Relaxed surfaces of S4Cr4AsZn (P3m1)

Miller indices refer to the conventional cell with roughly a = 3.7 Å, c = 14.7 Å. A slab's termination, or an adsorbate's site, needn't be the most stable one. Unless it was free, the lattice is the bulk crystal's, which may come from another functional.

A (10-13) slab (4 As, 16 Cr, 16 S and 4 Zn atoms, net moment 0.1 μB), relaxed in r2SCAN with the first 20 atoms held:
40
Lattice="3.6269 0 0 -1.8134 17.7333 0 0 0 23.446" pbc="T T F"
S 1.813 14.452 9.791
Cr 0 12.866 10.01
S 1.813 11.083 10.139
Cr 0 9.271 10.241
S 1.813 7.494 10.374
Cr 0 5.724 10.512
S 1.813 3.943 10.64
As 1.813 0.315 10.82
Cr 0 2.162 10.779
Zn 1.813 16.381 11.005
S 0 12.811 12.441
Cr 1.813 11.226 12.661
S 0 9.442 12.79
Cr 1.813 7.63 12.892
S 0 5.853 13.025
Cr 1.813 4.083 13.163
S 0 2.303 13.291
Cr 1.813 0.522 13.43
As 1.813 16.408 13.471
Zn 0 14.74 13.655
S 0 15.995 6.987
S 0 12.663 7.531
Cr 1.813 14.544 7.455
S 0 9.107 7.724
Cr 1.813 10.895 7.689
Cr 1.813 7.349 7.926
S 0 5.592 8.001
Zn 1.813 0.281 8.08
As 0 1.963 8.189
Cr 1.813 3.788 8.195
S 1.813 11.116 15.21
Cr 0 9.508 15.272
S 1.813 7.76 15.426
Cr 0 5.964 15.49
Cr 0 2.453 15.738
S 1.813 4.234 15.704
S 1.813 0.695 15.972
Zn 1.813 13.247 15.952
Cr 1.813 16.659 15.977
As 0 14.773 16.254

A (10-13) slab (8 As, 32 Cr, 32 S and 8 Zn atoms, net moment 0.1 μB), relaxed in r2SCAN with the first 28 atoms held:
80
Lattice="7.2538 0 0 -1.8134 17.7333 0 0 0 24.8827" pbc="T T F"
S 1.813 1.642 11.227
S 5.44 1.642 11.227
Cr 0 0.056 11.447
Cr 3.627 0.056 11.447
S 0 16.006 11.576
S 3.627 16.006 11.576
Cr 1.813 14.194 11.678
Cr 5.44 14.194 11.678
S 0 12.416 11.811
S 3.627 12.416 11.811
Cr 1.813 10.647 11.949
Cr 5.44 10.647 11.949
S 0 8.866 12.077
S 3.627 8.866 12.077
Cr 1.813 7.085 12.216
Cr 5.44 7.085 12.216
As 0 5.238 12.257
As 3.627 5.238 12.257
Zn 1.813 3.571 12.441
Zn 5.44 3.571 12.441
S 0 0.001 13.878
S 3.627 0.001 13.878
Cr 0 16.148 14.098
Cr 3.627 16.148 14.098
S 1.813 14.365 14.226
S 5.44 14.365 14.226
Cr 0 12.553 14.329
Cr 3.627 12.553 14.329
Zn 3.63 6.957 7.704
S -0.001 3.174 8.422
S 3.627 3.185 8.434
Cr 1.812 1.714 8.887
Cr 5.442 1.714 8.891
S 1.812 17.584 8.962
S 5.442 17.582 8.963
S 1.815 14.035 9.142
S 5.439 14.036 9.142
Cr 0.001 15.813 9.119
Cr 3.626 15.815 9.106
S 1.811 10.52 9.435
S 5.443 10.52 9.433
Cr 0 12.296 9.358
Cr 3.627 12.291 9.357
As 1.817 6.884 9.468
As 5.441 6.88 9.469
Zn 0.005 5.137 9.607
Cr 0 8.72 9.6
Cr 3.629 8.789 9.656
Zn 3.624 5.038 9.783
S 1.812 10.762 14.367
S 5.442 10.774 14.367
S 1.813 7.171 14.642
S 5.441 7.187 14.631
Cr 0.001 8.986 14.581
Cr 3.626 8.993 14.578
As 5.446 3.543 14.848
As 1.81 3.562 14.871
Cr -0.001 5.407 14.893
Cr 3.629 5.397 14.898
Zn -0.04 1.799 15.421
Zn 3.667 1.803 15.418
Cr 1.873 14.496 16.649
Cr 5.38 14.495 16.647
S 0 16.067 16.629
S 3.627 16.083 16.559
S 0.002 12.687 16.831
S 3.625 12.669 16.839
Cr 1.801 10.914 16.853
Cr 5.452 10.917 16.852
Cr 1.815 7.369 17.092
Cr 5.438 7.377 17.077
S -0.003 9.161 17.079
S 3.629 9.167 17.07
Cr 1.812 3.877 17.339
Zn 1.81 0.475 17.416
Cr 5.437 3.739 17.355
S -0.03 5.66 17.364
S 3.657 5.658 17.368
As 0.059 2.1 17.841
As 3.563 2.099 17.839

A (10-14) slab (10 As, 40 Cr, 40 S and 10 Zn atoms), relaxed in r2SCAN with the first 28 atoms held:
100
Lattice="7.2131 0 0 3.6722 19.6172 0 0 0 24.8981" pbc="T T F"
As 3.613 10.167 10.49
As 7.22 10.167 10.49
Zn 5.419 11.852 10.529
Zn 9.026 11.852 10.529
S 5.405 13.609 11.981
S 9.011 13.609 11.981
Cr 3.593 15.231 11.959
Cr 7.199 15.231 11.959
S 5.411 17.01 12.086
S 9.017 17.01 12.086
Cr 3.615 18.82 12.235
Cr 7.222 18.82 12.235
S 1.761 0.977 12.357
S 5.368 0.977 12.357
Cr 3.58 2.743 12.474
Cr 7.186 2.743 12.474
S 1.79 4.521 12.599
S 5.396 4.521 12.599
Cr 3.613 6.292 12.724
Cr 7.22 6.292 12.724
As 1.789 8.161 12.899
As 5.396 8.161 12.899
Zn 3.595 9.846 12.939
Zn 7.202 9.846 12.939
S 3.581 11.603 14.39
S 7.187 11.603 14.39
Cr 5.376 13.225 14.369
Cr 8.982 13.225 14.369
S 5.463 17.684 7.137
S 9.07 17.684 7.137
Cr 3.638 19.26 7.296
Cr 7.245 19.26 7.296
S 1.774 1.445 7.357
S 5.381 1.445 7.357
Cr 3.579 3.192 7.507
Cr 7.185 3.192 7.507
S 1.779 4.937 7.606
S 5.386 4.937 7.606
Cr 3.592 6.715 7.757
Cr 7.199 6.715 7.757
S 1.803 8.479 7.808
S 5.41 8.479 7.808
Cr 3.626 10.248 7.975
Cr 7.233 10.248 7.975
As 5.431 12.176 7.965
As 9.038 12.176 7.965
Zn 3.627 13.693 8.406
Zn 7.234 13.693 8.406
S 3.621 15.651 9.53
S 7.228 15.651 9.53
Cr 5.417 17.291 9.455
Cr 9.023 17.291 9.455
Cr 1.763 1.218 9.816
Cr 5.37 1.218 9.816
S 3.631 19.007 9.809
S 7.238 19.007 9.809
S 3.567 2.976 10.044
S 7.173 2.976 10.044
Cr 1.787 4.748 10.091
Cr 5.393 4.748 10.091
S 3.611 6.536 10.295
S 7.218 6.536 10.295
Cr 1.828 8.311 10.305
Cr 5.435 8.311 10.305
S 3.592 15.012 14.401
S 7.199 15.012 14.401
Cr 5.398 16.822 14.61
Cr 9.005 16.822 14.61
S 3.61 18.605 14.66
S 7.216 18.605 14.66
Cr 1.748 0.734 14.887
Cr 5.355 0.734 14.887
S 3.567 2.528 14.955
S 7.173 2.528 14.955
Cr 1.768 4.278 15.28
Cr 5.375 4.278 15.28
As 3.537 6.28 15.349
As 7.143 6.28 15.349
Zn 1.747 8.003 15.547
Zn 5.354 8.003 15.547
Cr 3.555 11.274 16.718
Cr 7.162 11.274 16.718
S 5.385 13.086 16.842
S 8.991 13.086 16.842
Cr 3.595 14.84 16.937
Cr 7.201 14.84 16.937
S 5.356 9.737 17.001
S 8.963 9.737 17.001
S 5.411 16.584 17.085
S 9.017 16.584 17.085
Cr 3.621 18.306 17.195
Cr 7.227 18.306 17.195
S 1.752 0.41 17.328
S 5.358 0.41 17.328
Zn 3.554 5.055 17.392
Zn 7.16 5.055 17.392
Cr 3.57 2.126 17.467
Cr 7.177 2.126 17.467
As 1.744 3.791 18.279
As 5.351 3.791 18.279

A (10-12) slab (8 As, 32 Cr, 32 S and 8 Zn atoms, net moment 0.2 μB), relaxed in r2SCAN with the first 32 atoms held:
80
Lattice="7.2131 0 0 0.0249 16.3333 0 0 0 25.8564" pbc="T T F"
Cr 3.552 14.268 10.83
Cr 7.159 14.268 10.83
As 3.572 8.997 10.92
As 7.179 8.997 10.92
Cr 1.79 7.159 11.304
Cr 5.396 7.159 11.304
S 1.757 12.725 11.329
S 5.364 12.725 11.329
S 3.572 5.429 11.707
S 7.179 5.429 11.707
Cr 1.756 3.693 12.112
Cr 5.363 3.693 12.112
S 3.544 1.972 12.522
S 7.151 1.972 12.522
Cr 1.726 0.241 12.928
Cr 5.333 0.241 12.928
S 3.546 14.801 13.321
S 7.153 14.801 13.321
Zn 3.555 9.413 13.355
Zn 7.161 9.413 13.355
Cr 1.728 13.063 13.724
Cr 5.335 13.063 13.724
As 1.749 7.791 13.814
As 5.355 7.791 13.814
Cr 3.573 5.953 14.198
Cr 7.179 5.953 14.198
S 3.54 11.52 14.223
S 7.147 11.52 14.223
S 1.749 4.224 14.601
S 5.355 4.224 14.601
Cr 3.539 2.488 15.006
Cr 7.145 2.488 15.006
S 3.589 0.697 7.61
S 7.163 0.721 7.601
Cr 1.774 2.161 7.554
As 1.79 10.124 7.704
As 5.401 10.126 7.7
Zn 3.595 11.685 7.938
Zn 7.201 11.686 7.955
Cr 1.8 15.484 8.024
Cr 5.407 15.452 8.033
S 3.599 13.883 8.388
S 7.226 13.886 8.407
Cr 3.58 8.346 8.463
Cr 7.202 8.34 8.466
S 1.769 6.619 8.826
S 5.369 6.635 8.823
Cr 7.126 4.933 9.242
Cr 3.58 4.926 9.267
S 1.717 3.268 9.613
S 5.347 3.213 9.678
Cr 3.602 1.413 9.947
Cr 7.119 1.412 9.968
Zn 1.776 10.607 10.209
Zn 5.379 10.605 10.206
S 1.776 16.024 10.558
S 5.377 15.99 10.561
S 5.326 0.747 15.3
S 1.725 0.779 15.303
Cr 7.19 15.417 15.847
Cr 3.497 15.394 15.889
S 1.725 13.564 16.128
S 5.335 13.523 16.222
Zn 1.708 8.243 16.501
Zn 5.321 8.256 16.488
Cr 3.491 11.79 16.533
Cr 7.141 11.786 16.534
As 3.506 6.572 16.718
As 7.111 6.57 16.721
Cr 1.727 4.792 17.025
Cr 5.326 4.784 17.058
S 1.706 10.392 17.235
S 5.316 10.41 17.216
S 3.532 3.057 17.41
S 7.122 3.055 17.404
Cr 1.712 1.396 17.814
Cr 5.327 1.369 17.797
S 7.167 16.117 18.204
S 3.539 16.158 18.231
Cr 5.335 14.683 18.291
